Relaxed crystal structures

LiMnF4 (P42/mmc), relaxed in r2SCAN+U:
{"group": "P4_2/mmc", "cell": {"a": 5.65, "c": 9.137}, "sites": [["Mn", "2c", 0, 0.5, 0], ["Li", "2e", 0, 0, 0.25], ["F", "8o", 0, 0.2744, 0.1397]]}

LiMnF4 (R3), relaxed in r2SCAN+U:
{"group": "R3", "cell": {"a": 11.56, "c": 5.232}, "sites": [["Mn", "9b", 0.1594, 0.1935, -0.3333], ["Li", "9b", 0.1474, 0.4876, 0.8095], ["F", "9b", 0.1389, 0.1151, 0.9757], ["F", "9b", 0.2098, 0.2963, 0.3737], ["F", "9b", 0.1077, 0.3021, 0.836], ["F", "9b", 0.2265, 0.5166, 0.1669]]}

LiMnF4 (P1), relaxed in r2SCAN+U:
{"group": "P1", "cell": {"a": 3.923, "b": 8.877, "c": 8.982, "alpha": 116.25, "beta": 98.97, "gamma": 100.48}, "sites": [["Li", "1a", 0, 0, 0], ["Li", "1a", 0.2087, 0.7083, 0.7761], ["Li", "1a", 0.6312, 0.8196, 0.1684], ["Mn", "1a", 0.3031, 0.1227, 0.3693], ["Mn", "1a", 0.3841, 0.0052, 0.7245], ["Mn", "1a", 0.6028, 0.4733, 0.8297], ["F", "1a", 0.1106, 0.4966, 0.8166], ["F", "1a", 0.135, 0.8909, 0.1576], ["F", "1a", 0.2289, 0.7719, 0.6043], ["F", "1a", 0.2633, 0.2148, 0.2299], ["F", "1a", 0.3088, 0.0101, 0.5015], ["F", "1a", 0.4444, 0.9717, 0.9347], ["F", "1a", 0.4756, 0.3505, 0.5895], ["F", "1a", 0.5283, 0.2483, 0.8395], ["F", "1a", 0.6837, 0.5893, 0.0588], ["F", "1a", 0.7138, 0.6979, 0.823], ["F", "1a", 0.7797, 0.082, 0.3494], ["F", "1a", 0.8998, 0.0149, 0.7576]]}

LiMnF4 (P-1), relaxed in r2SCAN+U:
{"group": "P-1", "cell": {"a": 9.596, "b": 3.131, "c": 9.798, "alpha": 87.35, "beta": 90.7, "gamma": 90.38}, "sites": [["Mn", "1e", 0.5, 0.5, 0], ["Mn", "2i", 0.9752, 0.4929, 0.764], ["Li", "1b", 0, 0, 0.5], ["Li", "2i", 0.7724, -0.0319, 0.0134], ["F", "2i", 0.6651, 0.4571, 0.0955], ["F", "2i", 0.4167, 0.0463, 0.1018], ["F", "2i", 0.8579, 0.4816, 0.9096], ["F", "2i", 0.081, 0.0429, 0.8469], ["F", "2i", 0.0806, 0.4934, 0.6099], ["F", "2i", 0.8769, 0.944, 0.6746]]}

LiMnF4 (R3), relaxed in r2SCAN+U:
{"group": "R3", "cell": {"a": 17.009, "c": 3.359}, "sites": [["Mn", "9b", 0.4516, 1.0041, 0], ["Li", "9b", 0.6257, 1.0556, 0.3955], ["F", "9b", 0.3204, 0.916, 0.9753], ["F", "9b", 0.5502, 0.1044, 0.178], ["F", "9b", 0.4452, 0.9398, 0.4442], ["F", "9b", 0.7438, 0.0883, 0.5506]]}

MgF2 (R-3), relaxed in r2SCAN+U:
{"group": "R-3", "cell": {"a": 19.115, "c": 3.007}, "sites": [["Mg", "18f", 0.0066, 0.4333, 0.2532], ["F", "18f", 0.0244, 0.7478, 0.557], ["F", "18f", 0.0579, 0.509, 0.7464]]}

LiMnF4 (P1), relaxed in r2SCAN+U:
{"group": "P1", "cell": {"a": 10.861, "b": 11.613, "c": 3.189, "alpha": 91.99, "beta": 80.81, "gamma": 120.25}, "sites": [["Mn", "1a", 0.44, 0.86, 0.82], ["Mn", "1a", 0.0999, 0.5932, 0.592], ["Mn", "1a", 0.5482, 0.4568, 0.4466], ["Li", "1a", 0.5473, 0.182, -0.1673], ["Li", "1a", 0.8035, 0.3785, 0.2317], ["Li", "1a", 0.3741, 0.5428, 0.0683], ["F", "1a", 0.2749, 0.7621, 0.4881], ["F", "1a", 0.5578, 0.9238, 0.2355], ["F", "1a", 0.4081, -0.0034, 0.865], ["F", "1a", 0.6412, 0.2241, 0.2861], ["F", "1a", 0.1759, 0.5309, 0.1344], ["F", "1a", 0.04, 0.6541, 0.0721], ["F", "1a", 0.9293, 0.4333, 0.6736], ["F", "1a", 0.7318, 0.4922, 0.3457], ["F", "1a", 0.4947, 0.3278, -0.1134], ["F", "1a", 0.5835, 0.5764, 0.0038], ["F", "1a", 0.3669, 0.4441, 0.5619], ["F", "1a", 0.4497, 0.7093, 0.789]]}

LiMnF4 (P1), relaxed in r2SCAN+U:
{"group": "P1", "cell": {"a": 10.984, "b": 10.937, "c": 3.155, "alpha": 84.32, "beta": 88.73, "gamma": 66.31}, "sites": [["Li", "1a", 0, 0, 0], ["Li", "1a", 0.5387, 0.8978, 0.9492], ["Li", "1a", 0.8235, 0.5889, 0.2705], ["Mn", "1a", 0.8001, 0.8503, 0.5603], ["Mn", "1a", 0.2857, 0.9879, 0.4721], ["Mn", "1a", 0.9078, 0.3381, -0.1212], ["F", "1a", 0.9095, 0.9374, 0.5281], ["F", "1a", 0.6893, 0.7577, 0.5955], ["F", "1a", 0.8949, 0.7346, 0.1583], ["F", "1a", 0.6908, 0.9545, 0.9672], ["F", "1a", 0.1266, 0.9693, -0.499], ["F", "1a", 0.8921, 0.1792, -0.0472], ["F", "1a", 0.4556, 0.9883, 0.4263], ["F", "1a", 0.9105, 0.5096, -0.2113], ["F", "1a", 0.3624, 0.8579, 0.9355], ["F", "1a", 0.7792, 0.42, 0.2879], ["F", "1a", 0.2305, 0.107, -0.0081], ["F", "1a", 0.0276, 0.2831, 0.4461]]}
